Relaxed structures from a DFT study of interstitial Cu at the Frank partial of interstitial type in Si (Fd-3m)

They can include metastable forms and reference structures, such as a clean host or a free molecule. Learned potentials proposed many of the starting structures, and made any amorphous part.

The defect in the dipole's cell (CuSi624, net moment 1 μB), relaxed in r2SCAN:
625
Lattice="20.0514 -20.3168 -0.0005 20.2121 20.3168 -0.0013 0 0 15.3992" pbc="T T T"
Si 25.355 -12.396 0.02
Si 18.643 -9.757 0.019
Si 14.127 -9.128 0.004
Si 20.891 -9.015 0.039
Si 14.142 -6.745 0.043
Si 25.57 6.776 0.039
Si 18.804 9.019 0.038
Si 25.593 9.17 0.001
Si 21.054 9.767 0.016
Si 14.338 12.399 0.019
Si 25.37 -10.053 0.058
Si 27.656 -9.526 0.102
Si 27.651 -7.145 0.117
Si 20.913 -6.666 0.078
Si 29.918 -6.566 0.129
Si 23.191 -5.986 0.098
Si 16.373 -5.884 0.067
Si 23.227 -3.614 0.137
Si 16.385 -3.508 0.117
Si 11.802 -2.803 0.12
Si 18.661 -2.734 0.127
Si 21.039 2.746 0.126
Si 27.892 2.769 0.095
Si 23.318 3.522 0.116
Si 16.454 3.606 0.139
Si 23.337 5.903 0.064
Si 16.499 5.981 0.099
Si 9.777 6.56 0.131
Si 18.778 6.668 0.077
Si 12.042 7.142 0.118
Si 12.039 9.523 0.101
Si 14.324 10.055 0.057
Si 29.93 -4.17 0.17
Si 25.511 -2.92 0.162
Si 18.71 -0.364 0.191
Si 20.984 0.375 0.189
Si 14.167 2.898 0.167
Si 9.757 4.164 0.176
Si 25.483 -0.509 0.271
Si 14.176 0.478 0.279
Si 11.916 -0.29 0.425
Si 27.74 0.236 0.407
Si 8.299 -1.336 1.472
Si 31.432 1.359 1.545
Si 6.012 -1.136 1.598
Si 33.709 1.154 1.605
Si 35.851 -1.948 1.746
Si 33.745 -1.107 1.687
Si 5.951 1.126 1.655
Si 3.841 1.955 1.739
Si 37.807 1.983 1.734
Si 22.087 18.347 1.732
Si 19.742 -19.147 1.751
Si 17.557 -15.991 1.84
Si 6.391 -4.767 1.84
Si 8.508 -3.631 1.84
Si 33.303 4.806 1.841
Si 22.134 16.005 1.834
Si 19.939 19.158 1.75
Si 24.115 -16.063 1.87
Si 19.753 -15.202 1.857
Si 26.44 -13.254 1.944
Si 13.079 -13.183 1.873
Si 19.75 -12.871 1.899
Si 15.263 -12.217 1.89
Si 21.985 -12.146 1.92
Si 15.27 -9.859 1.926
Si 10.811 -9.55 1.892
Si 17.499 -9.012 1.948
Si 10.864 -7.179 1.888
Si 33.331 -4.739 1.9
Si 35.625 -4.249 1.869
Si 31.174 3.696 1.851
Si 6.36 4.738 1.898
Si 28.829 7.243 1.898
Si 22.204 9.027 1.944
Si 28.895 9.613 1.895
Si 24.433 9.882 1.921
Si 17.709 12.154 1.918
Si 24.441 12.241 1.885
Si 19.944 12.881 1.896
Si 26.622 13.223 1.865
Si 13.253 13.252 1.946
Si 19.939 15.213 1.853
Si 28.74 -10.444 2.03
Si 22.006 -9.811 1.961
Si 24.282 -9.187 1.985
Si 31.001 -7.498 2.039
Si 24.303 -6.825 2.02
Si 17.516 -6.651 1.988
Si 26.584 -6.211 2.045
Si 12.98 -6.013 1.971
Si 19.777 -5.883 2.007
Si 12.971 -3.582 2.035
Si 19.808 -3.52 2.048
Si 15.23 -2.728 2.05
Si 24.479 2.73 2.04
Si 19.887 3.528 2.046
Si 26.746 3.58 2.024
Si 19.922 5.892 2.005
Si 26.738 6.024 1.955
Si 13.11 6.208 2.046
Si 22.185 6.664 1.984
Si 15.39 6.827 2.02
Si 8.693 7.494 2.041
Si 15.413 9.19 1.984
Si 17.689 9.818 1.959
Si 10.955 10.44 2.03
Si 26.616 -3.805 2.08
Si 28.896 -3.164 2.13
Si 22.094 -2.795 2.066
Si 22.119 -0.419 2.121
Si 17.571 0.425 2.123
Si 17.598 2.8 2.066
Si 10.792 3.158 2.136
Si 13.071 3.802 2.082
Si 15.306 -0.334 2.177
Si 24.384 0.336 2.172
Si 28.796 -0.727 2.414
Si 10.877 0.721 2.425
Si 8.825 -0.066 3.334
Si 30.832 0.069 3.357
Si 5.035 -1.928 3.545
Si 32.523 -1.584 3.591
Si 2.879 -1.161 3.648
Si 7.15 1.596 3.575
Si 34.657 1.952 3.563
Si 20.754 -18.343 3.681
Si 36.846 -1.141 3.67
Si 2.841 1.153 3.664
Si 36.809 1.174 3.652
Si 18.931 18.353 3.682
Si 20.827 -16.001 3.777
Si 23.045 -15.264 3.798
Si 16.459 -15.221 3.769
Si 23.075 -12.951 3.842
Si 16.426 -12.898 3.811
Si 18.64 -12.096 3.828
Si 11.954 -10.218 3.817
Si 9.712 -6.531 3.803
Si 5.186 -4.217 3.756
Si 9.732 -4.144 3.789
Si 32.244 -3.875 3.817
Si 7.444 3.881 3.82
Si 29.945 4.175 3.805
Si 34.5 4.241 3.759
Si 29.988 6.566 3.8
Si 32.115 7.735 3.799
Si 25.593 9.169 3.847
Si 27.744 10.258 3.819
Si 21.057 12.108 3.824
Si 27.793 12.62 3.797
Si 23.271 12.915 3.806
Si 16.618 12.956 3.841
Si 23.231 15.238 3.765
Si 16.645 15.271 3.797
Si 18.862 16.01 3.774
Si 25.356 -12.395 3.87
Si 25.371 -10.052 3.908
Si 18.645 -9.755 3.869
Si 14.113 -9.152 3.854
Si 20.894 -9.011 3.889
Si 14.133 -6.761 3.892
Si 20.918 -6.66 3.928
Si 23.198 -5.976 3.948
Si 16.367 -5.893 3.917
Si 23.339 5.903 3.91
Si 16.499 5.981 3.948
Si 18.779 6.668 3.926
Si 25.576 6.773 3.878
Si 18.804 9.019 3.887
Si 21.054 9.767 3.866
Si 14.324 10.054 3.908
Si 14.339 12.397 3.871
Si 27.656 -9.525 3.951
Si 27.652 -7.143 3.967
Si 29.917 -6.563 3.978
Si 29.932 -4.166 4.022
Si 23.239 -3.601 3.987
Si 16.381 -3.514 3.967
Si 25.525 -2.895 4.014
Si 11.801 -2.804 3.97
Si 18.658 -2.737 3.977
Si 18.709 -0.366 4.04
Si 20.983 0.375 4.038
Si 21.042 2.747 3.973
Si 27.893 2.811 3.97
Si 14.167 2.897 4.017
Si 23.323 3.522 3.959
Si 16.454 3.606 3.988
Si 9.757 4.164 4.026
Si 9.777 6.56 3.981
Si 12.042 7.141 3.968
Si 12.039 9.523 3.951
Si 25.511 -0.475 4.126
Si 14.175 0.477 4.129
Si 11.915 -0.291 4.275
Si 27.769 0.294 4.268
Si 8.299 -1.337 5.322
Si 31.38 1.357 5.331
Si 6.011 -1.135 5.447
Si 33.73 -1.111 5.517
Si 5.949 1.126 5.505
Si 33.667 1.151 5.455
Si 19.745 -19.147 5.603
Si 35.839 -1.945 5.59
Si 3.838 1.955 5.59
Si 37.811 1.983 5.588
Si 22.087 18.346 5.583
Si 19.94 19.158 5.603
Si 24.115 -16.063 5.72
Si 17.553 -15.991 5.689
Si 19.75 -15.202 5.706
Si 13.072 -13.198 5.72
Si 19.75 -12.871 5.749
Si 15.256 -12.224 5.739
Si 10.807 -9.564 5.741
Si 10.86 -7.187 5.737
Si 6.39 -4.767 5.691
Si 33.329 -4.732 5.747
Si 35.624 -4.246 5.718
Si 8.507 -3.631 5.69
Si 31.18 3.654 5.699
Si 6.36 4.738 5.748
Si 33.296 4.792 5.694
Si 28.836 7.215 5.735
Si 28.892 9.594 5.74
Si 24.44 12.239 5.734
Si 19.945 12.88 5.746
Si 26.621 13.224 5.717
Si 19.939 15.212 5.703
Si 22.133 16.004 5.684
Si 26.441 -13.253 5.794
Si 21.985 -12.145 5.77
Si 15.267 -9.866 5.776
Si 22.007 -9.81 5.811
Si 24.283 -9.186 5.834
Si 17.497 -9.015 5.797
Si 17.515 -6.653 5.838
Si 12.977 -6.022 5.821
Si 26.723 6.038 5.815
Si 22.188 6.663 5.833
Si 22.204 9.026 5.793
Si 15.413 9.19 5.835
Si 17.689 9.817 5.81
Si 24.434 9.879 5.77
Si 17.709 12.153 5.769
Si 13.251 13.258 5.794
Si 28.74 -10.443 5.879
Si 31 -7.496 5.888
Si 24.304 -6.823 5.869
Si 26.585 -6.207 5.894
Si 19.777 -5.883 5.856
Si 26.619 -3.8 5.929
Si 12.968 -3.587 5.885
Si 19.809 -3.519 5.897
Si 22.096 -2.791 5.915
Si 15.227 -2.731 5.899
Si 24.467 2.741 5.896
Si 17.599 2.799 5.915
Si 19.889 3.528 5.895
Si 26.723 3.602 5.881
Si 13.071 3.802 5.932
Si 19.923 5.892 5.854
Si 13.11 6.208 5.896
Si 15.391 6.827 5.87
Si 8.693 7.495 5.89
Si 10.955 10.441 5.879
Si 28.897 -3.156 5.98
Si 22.12 -0.415 5.97
Si 15.305 -0.336 6.026
Si 24.384 0.345 6.022
Si 17.57 0.424 5.973
Si 10.792 3.157 5.986
Si 28.808 -0.718 6.268
Si 10.877 0.721 6.275
Si 8.825 -0.066 7.184
Si 30.853 0.078 7.185
Si 5.036 -1.926 7.395
Si 32.527 -1.584 7.435
Si 7.151 1.597 7.424
Si 34.644 1.945 7.403
Si 20.752 -18.343 7.535
Si 2.881 -1.16 7.498
Si 36.836 -1.142 7.515
Si 2.839 1.153 7.516
Si 36.798 1.173 7.499
Si 18.923 18.354 7.531
Si 20.826 -16.001 7.626
Si 23.044 -15.264 7.647
Si 16.457 -15.223 7.62
Si 5.184 -4.215 7.605
Si 9.73 -4.147 7.638
Si 29.954 4.17 7.646
Si 34.499 4.236 7.609
Si 32.114 7.73 7.647
Si 27.792 12.612 7.646
Si 23.23 15.237 7.614
Si 16.644 15.272 7.646
Si 18.86 16.01 7.624
Si 23.075 -12.951 7.691
Si 16.423 -12.901 7.66
Si 25.355 -12.395 7.719
Si 18.637 -12.097 7.677
Si 11.952 -10.223 7.668
Si 18.644 -9.757 7.718
Si 14.111 -9.156 7.704
Si 20.893 -9.011 7.738
Si 14.132 -6.764 7.742
Si 9.711 -6.536 7.653
Si 32.244 -3.873 7.668
Si 7.444 3.881 7.669
Si 29.984 6.561 7.651
Si 25.569 6.778 7.74
Si 18.804 9.019 7.737
Si 25.589 9.173 7.702
Si 21.054 9.766 7.716
Si 27.747 10.246 7.668
Si 21.058 12.107 7.675
Si 14.337 12.4 7.72
Si 23.271 12.914 7.656
Si 16.617 12.958 7.69
Si 25.371 -10.052 7.757
Si 27.656 -9.524 7.8
Si 27.652 -7.143 7.815
Si 20.918 -6.661 7.777
Si 29.916 -6.562 7.826
Si 23.197 -5.975 7.797
Si 16.366 -5.895 7.766
Si 23.238 -3.6 7.836
Si 16.381 -3.515 7.817
Si 11.8 -2.807 7.82
Si 18.658 -2.738 7.826
Si 21.038 2.747 7.826
Si 27.891 2.819 7.816
Si 23.316 3.525 7.816
Si 16.454 3.605 7.838
Si 23.335 5.906 7.765
Si 16.499 5.98 7.798
Si 9.777 6.56 7.83
Si 18.78 6.668 7.776
Si 12.042 7.141 7.817
Si 12.04 9.522 7.8
Si 14.324 10.056 7.757
Si 29.933 -4.166 7.869
Si 25.524 -2.893 7.862
Si 18.709 -0.366 7.89
Si 20.983 0.375 7.888
Si 14.167 2.897 7.866
Si 9.757 4.164 7.876
Si 25.51 -0.472 7.973
Si 14.175 0.476 7.979
Si 11.914 -0.292 8.125
Si 27.766 0.3 8.112
Si 8.3 -1.336 9.171
Si 31.377 1.359 9.165
Si 6.012 -1.135 9.297
Si 33.664 1.153 9.306
Si 35.835 -1.944 9.441
Si 33.725 -1.109 9.367
Si 5.952 1.126 9.355
Si 3.841 1.955 9.439
Si 37.797 1.981 9.439
Si 22.087 18.347 9.431
Si 19.94 19.158 9.449
Si 19.734 -19.147 9.455
Si 17.554 -15.993 9.538
Si 6.389 -4.766 9.539
Si 8.507 -3.631 9.54
Si 31.178 3.654 9.548
Si 33.294 4.792 9.543
Si 22.133 16.004 9.534
Si 24.115 -16.063 9.569
Si 19.75 -15.203 9.555
Si 26.44 -13.254 9.643
Si 13.072 -13.198 9.568
Si 19.749 -12.872 9.597
Si 15.256 -12.224 9.588
Si 21.984 -12.147 9.619
Si 15.267 -9.866 9.626
Si 10.808 -9.565 9.593
Si 17.496 -9.015 9.646
Si 10.861 -7.188 9.588
Si 33.327 -4.731 9.597
Si 35.623 -4.246 9.568
Si 6.36 4.738 9.597
Si 28.839 7.21 9.589
Si 22.203 9.027 9.645
Si 28.894 9.59 9.593
Si 24.432 9.882 9.624
Si 17.709 12.153 9.618
Si 24.439 12.241 9.586
Si 19.945 12.881 9.596
Si 26.62 13.225 9.564
Si 13.251 13.259 9.644
Si 19.938 15.213 9.553
Si 28.739 -10.444 9.728
Si 22.006 -9.812 9.66
Si 24.282 -9.188 9.683
Si 31 -7.5 9.734
Si 24.302 -6.825 9.718
Si 17.515 -6.654 9.687
Si 26.583 -6.21 9.743
Si 12.978 -6.022 9.671
Si 19.777 -5.883 9.705
Si 12.969 -3.587 9.735
Si 19.808 -3.52 9.747
Si 15.228 -2.731 9.749
Si 24.468 2.738 9.749
Si 19.886 3.528 9.747
Si 26.726 3.597 9.734
Si 19.922 5.892 9.705
Si 26.724 6.036 9.67
Si 13.11 6.208 9.745
Si 22.185 6.664 9.687
Si 15.391 6.827 9.719
Si 8.693 7.494 9.74
Si 15.413 9.19 9.683
Si 17.689 9.818 9.659
Si 10.955 10.439 9.727
Si 26.615 -3.804 9.776
Si 28.893 -3.163 9.825
Si 22.095 -2.793 9.764
Si 22.119 -0.417 9.82
Si 17.57 0.423 9.822
Si 17.597 2.799 9.766
Si 10.792 3.158 9.835
Si 13.071 3.802 9.781
Si 15.304 -0.336 9.876
Si 24.384 0.343 9.872
Si 28.792 -0.726 10.105
Si 10.877 0.721 10.124
Si 8.826 -0.066 11.034
Si 30.833 0.074 11.01
Si 5.035 -1.928 11.244
Si 32.517 -1.58 11.285
Si 2.88 -1.161 11.347
Si 7.152 1.597 11.274
Si 34.626 1.946 11.261
Si 20.755 -18.344 11.38
Si 36.843 -1.141 11.36
Si 2.841 1.153 11.363
Si 36.786 1.173 11.354
Si 18.929 18.354 11.379
Si 20.826 -16.001 11.475
Si 23.044 -15.265 11.497
Si 16.46 -15.222 11.468
Si 23.074 -12.952 11.541
Si 16.425 -12.9 11.508
Si 18.639 -12.097 11.526
Si 11.955 -10.219 11.52
Si 9.712 -6.53 11.502
Si 5.186 -4.217 11.455
Si 9.732 -4.143 11.487
Si 32.24 -3.872 11.519
Si 7.444 3.881 11.519
Si 29.944 4.161 11.497
Si 34.502 4.239 11.456
Si 29.993 6.558 11.505
Si 32.116 7.735 11.495
Si 27.744 10.259 11.512
Si 21.057 12.108 11.525
Si 27.793 12.621 11.492
Si 23.271 12.915 11.507
Si 16.617 12.958 11.54
Si 23.231 15.238 11.465
Si 16.644 15.273 11.495
Si 18.861 16.011 11.473
Si 25.355 -12.397 11.569
Si 25.369 -10.055 11.606
Si 18.644 -9.757 11.567
Si 27.654 -9.528 11.649
Si 14.113 -9.152 11.554
Si 20.893 -9.013 11.587
Si 14.134 -6.761 11.593
Si 20.916 -6.662 11.627
Si 23.195 -5.979 11.646
Si 16.367 -5.893 11.616
Si 23.336 5.904 11.616
Si 16.499 5.981 11.648
Si 18.779 6.668 11.627
Si 25.572 6.778 11.593
Si 18.804 9.019 11.588
Si 25.592 9.173 11.552
Si 12.039 9.523 11.65
Si 21.054 9.767 11.567
Si 14.324 10.054 11.606
Si 14.338 12.397 11.567
Si 27.649 -7.148 11.664
Si 29.915 -6.571 11.672
Si 29.929 -4.179 11.711
Si 23.234 -3.604 11.685
Si 16.381 -3.514 11.667
Si 25.519 -2.903 11.711
Si 11.801 -2.804 11.669
Si 18.658 -2.738 11.676
Si 18.708 -0.366 11.739
Si 20.981 0.374 11.737
Si 21.038 2.746 11.676
Si 27.888 2.802 11.672
Si 14.167 2.897 11.716
Si 23.316 3.523 11.667
Si 16.454 3.606 11.688
Si 9.757 4.164 11.725
Si 9.777 6.56 11.68
Si 12.042 7.142 11.667
Si 25.504 -0.482 11.824
Si 14.176 0.478 11.829
Si 11.915 -0.29 11.974
Si 27.761 0.279 11.962
Si 8.3 -1.336 13.021
Si 31.34 1.342 13.003
Si 6.012 -1.136 13.147
Si 33.736 -1.101 13.203
Si 5.951 1.126 13.204
Si 33.639 1.163 13.17
Si 19.743 -19.147 13.3
Si 35.845 -1.942 13.284
Si 3.84 1.955 13.288
Si 37.808 1.982 13.281
Si 22.087 18.347 13.282
Si 19.939 19.158 13.3
Si 24.115 -16.063 13.419
Si 17.555 -15.993 13.387
Si 19.75 -15.204 13.405
Si 13.081 -13.183 13.415
Si 19.748 -12.873 13.447
Si 15.264 -12.217 13.437
Si 10.809 -9.551 13.44
Si 10.864 -7.179 13.436
Si 6.391 -4.767 13.389
Si 33.33 -4.737 13.441
Si 35.623 -4.244 13.416
Si 8.508 -3.631 13.39
Si 31.186 3.715 13.407
Si 6.36 4.738 13.447
Si 33.318 4.805 13.399
Si 28.824 7.241 13.416
Si 28.893 9.612 13.434
Si 24.441 12.241 13.436
Si 19.944 12.881 13.446
Si 26.622 13.223 13.415
Si 19.938 15.213 13.402
Si 22.133 16.005 13.384
Si 26.44 -13.254 13.493
Si 21.983 -12.149 13.468
Si 15.271 -9.859 13.475
Si 22.003 -9.815 13.51
Si 24.278 -9.194 13.533
Si 17.5 -9.012 13.495
Si 17.516 -6.651 13.537
Si 12.98 -6.013 13.52
Si 26.729 6.031 13.522
Si 22.185 6.664 13.536
Si 22.204 9.027 13.495
Si 15.413 9.19 13.534
Si 17.689 9.818 13.509
Si 24.434 9.882 13.474
Si 17.709 12.153 13.467
Si 13.252 13.254 13.491
Si 28.739 -10.444 13.579
Si 31 -7.498 13.586
Si 24.295 -6.834 13.568
Si 26.575 -6.226 13.593
Si 19.777 -5.883 13.555
Si 26.599 -3.827 13.625
Si 12.971 -3.582 13.584
Si 19.808 -3.52 13.597
Si 22.094 -2.795 13.614
Si 15.229 -2.728 13.599
Si 24.469 2.734 13.599
Si 17.598 2.8 13.616
Si 19.887 3.528 13.597
Si 26.725 3.596 13.578
Si 13.071 3.802 13.632
Si 19.922 5.892 13.555
Si 13.109 6.208 13.596
Si 15.39 6.827 13.57
Si 8.693 7.494 13.59
Si 10.955 10.44 13.578
Si 28.876 -3.205 13.668
Si 22.116 -0.419 13.669
Si 15.306 -0.334 13.726
Si 24.378 0.337 13.721
Si 17.571 0.425 13.672
Si 10.792 3.158 13.685
Si 28.772 -0.789 13.946
Si 10.877 0.721 13.975
Si 30.845 -0.081 14.817
Si 8.826 -0.067 14.884
Si 5.036 -1.927 15.094
Si 32.595 -1.618 15.143
Si 7.151 1.596 15.124
Si 34.651 1.957 15.095
Cu 30.251 2.157 15.075
Si 20.755 -18.343 15.23
Si 2.88 -1.16 15.197
Si 36.837 -1.141 15.213
Si 2.841 1.153 15.213
Si 36.803 1.173 15.194
Si 18.925 18.355 15.229
Si 20.827 -16.001 15.325
Si 23.044 -15.264 15.347
Si 16.467 -15.219 15.32
Si 5.186 -4.217 15.305
Si 9.734 -4.144 15.338
Si 34.51 4.244 15.314
Si 30.013 6.733 15.345
Si 32.16 7.796 15.345
Si 27.796 12.616 15.344
Si 23.231 15.238 15.314
Si 16.644 15.273 15.344
Si 18.861 16.011 15.323
Si 23.075 -12.951 15.391
Si 16.425 -12.898 15.36
Si 18.639 -12.097 15.377
Si 11.974 -10.175 15.366
Si 9.713 -6.532 15.352
Si 32.246 -3.895 15.368
Si 7.444 3.881 15.369
Si 29.921 4.397 15.385
Si 27.746 10.253 15.365
Si 21.057 12.109 15.374
Si 23.271 12.916 15.356
Si 16.617 12.958 15.389
